Relaxed crystal structures

Ba2PtH4 (I4/mmm), relaxed in r2SCAN:
{"group": "I4/mmm", "cell": {"a": 5.644, "c": 8.233}, "sites": [["Ba", "4d", 0, 0.5, 0.25], ["Pt", "2a", 0, 0, 0], ["H", "8h", 0.2102, 0.2102, 0]]}

Th2PtH4 (I4/mcm), relaxed in r2SCAN:
{"group": "I4/mcm", "cell": {"a": 7.384, "c": 6.567}, "sites": [["Th", "8h", 0.1718, 0.6718, 0], ["Pt", "4a", 0, 0, 0.25], ["H", "16l", 0.3786, 0.8786, 0.1502]]}

Th2AlH4 (I4/m), relaxed in r2SCAN:
{"group": "I4/m", "cell": {"a": 7.621, "c": 6.538}, "sites": [["Th", "8h", 0.1724, 0.6575, 0], ["Al", "4e", 0, 0, 0.2194], ["H", "16i", 0.3687, 0.8722, 0.1506]]}

La2PtH4 (I4/mmm), relaxed in r2SCAN:
{"group": "I4/mmm", "cell": {"a": 3.833, "c": 13.455}, "sites": [["La", "4e", 0, 0, 0.3639], ["Pt", "2a", 0, 0, 0], ["H", "4d", 0, 0.5, 0.25], ["H", "4e", 0, 0, 0.1247]]}

Y2PtH4 (I4/mmm), relaxed in r2SCAN:
{"group": "I4/mmm", "cell": {"a": 3.596, "c": 12.696}, "sites": [["Y", "4e", 0, 0, 0.3606], ["Pt", "2a", 0, 0, 0], ["H", "4d", 0, 0.5, 0.25], ["H", "4e", 0, 0, 0.1314]]}

Th2InH4 (I4/mcm), relaxed in r2SCAN:
{"group": "I4/mcm", "cell": {"a": 7.774, "c": 6.572}, "sites": [["Th", "8h", 0.1607, 0.6607, 0], ["In", "4a", 0, 0, 0.25], ["H", "16l", 0.3711, 0.8711, 0.1502]]}

Na2BH4 (P3m1), relaxed in r2SCAN:
{"group": "P3m1", "cell": {"a": 4.162, "c": 6.904}, "sites": [["Na", "1b", "1/3", "2/3", 0.279], ["Na", "1c", "2/3", "1/3", 0.7727], ["B", "1a", 0, 0, 0.0256], ["H", "1a", 0, 0, 0.2032], ["H", "3d", 0.1587, 0.8413, 0.967]]}

Na2BH4 (P21/m), relaxed in r2SCAN:
{"group": "P2_1/m", "cell": {"a": 6.664, "b": 4.216, "c": 7.041, "beta": 86.24}, "sites": [["Na", "2e", 0.5729, 0.25, 0.2676], ["Na", "2e", 0.9182, 0.25, 0.748], ["B", "2e", 0.261, 0.25, 0.9747], ["H", "2e", 0.2519, 0.25, 0.1496], ["H", "2e", 0.436, 0.25, 0.9125], ["H", "4f", 0.1755, 0.0144, 0.9214]]}

Sr2PtH4 (I4/mmm), relaxed in PBEsol:
{"group": "I4/mmm", "cell": {"a": 5.289, "c": 7.776}, "sites": [["Sr", "4d", 0, 0.5, 0.25], ["Pt", "2a", 0, 0, 0], ["H", "8h", 0.2252, 0.2252, 0]]}

Sr2IrH4 (I4/mmm), relaxed in r2SCAN:
{"group": "I4/mmm", "cell": {"a": 5.293, "c": 7.721}, "sites": [["Sr", "4d", 0, 0.5, 0.25], ["Ir", "2a", 0, 0, 0], ["H", "8h", 0.2246, 0.2246, 0]]}

Ca2IrH4 (I4/mmm), relaxed in PBEsol:
{"group": "I4/mmm", "cell": {"a": 4.981, "c": 7.189}, "sites": [["Ca", "4d", 0, 0.5, 0.25], ["Ir", "2a", 0, 0, 0], ["H", "8h", 0.2393, 0.2393, 0]]}

Ba2IrH4 (I4/mmm), relaxed in r2SCAN:
{"group": "I4/mmm", "cell": {"a": 5.553, "c": 8.153}, "sites": [["Ba", "4d", 0, 0.5, 0.25], ["Ir", "2a", 0, 0, 0], ["H", "8h", 0.2149, 0.2149, 0]]}

Ba2RhH4 (I4/mmm), relaxed in r2SCAN:
{"group": "I4/mmm", "cell": {"a": 5.599, "c": 8.013}, "sites": [["Ba", "4d", 0, 0.5, 0.25], ["Rh", "2a", 0, 0, 0], ["H", "8h", 0.2136, 0.2136, 0]]}

Ra2IrH4 (I4/mmm), relaxed in PBEsol:
{"group": "I4/mmm", "cell": {"a": 5.614, "c": 8.303}, "sites": [["Ra", "4d", 0, 0.5, 0.25], ["Ir", "2a", 0, 0, 0], ["H", "8h", 0.2131, 0.2131, 0]]}

Ra2RhH4 (I4/mmm), relaxed in PBEsol:
{"group": "I4/mmm", "cell": {"a": 5.638, "c": 8.192}, "sites": [["Ra", "4d", 0, 0.5, 0.25], ["Rh", "2a", 0, 0, 0], ["H", "8h", 0.2117, 0.2117, 0]]}

Ra2IrH4 (I4/mmm), relaxed in r2SCAN:
{"group": "I4/mmm", "cell": {"a": 5.717, "c": 8.403}, "sites": [["Ra", "4d", 0, 0.5, 0.25], ["Ir", "2a", 0, 0, 0], ["H", "8h", 0.2088, 0.2088, 0]]}

Ra2IrH4 (P42/mnm), relaxed in r2SCAN:
{"group": "P4_2/mnm", "cell": {"a": 5.855, "c": 8.172}, "sites": [["Ra", "4d", 0, 0.5, 0.25], ["Ir", "2a", 0, 0, 0], ["H", "4e", 0, 0, 0.2065], ["H", "4f", 0.2036, 0.2036, 0]]}

Ra2IrH4 (Immm), relaxed in r2SCAN:
{"group": "Immm", "cell": {"a": 5.696, "b": 6.014, "c": 8.547}, "sites": [["Ra", "4i", 0, 0, 0.2347], ["Ir", "2b", 0, 0.5, 0.5], ["H", "4h", 0, 0.2242, 0.5], ["H", "4j", 0.5, 0, 0.1978]]}
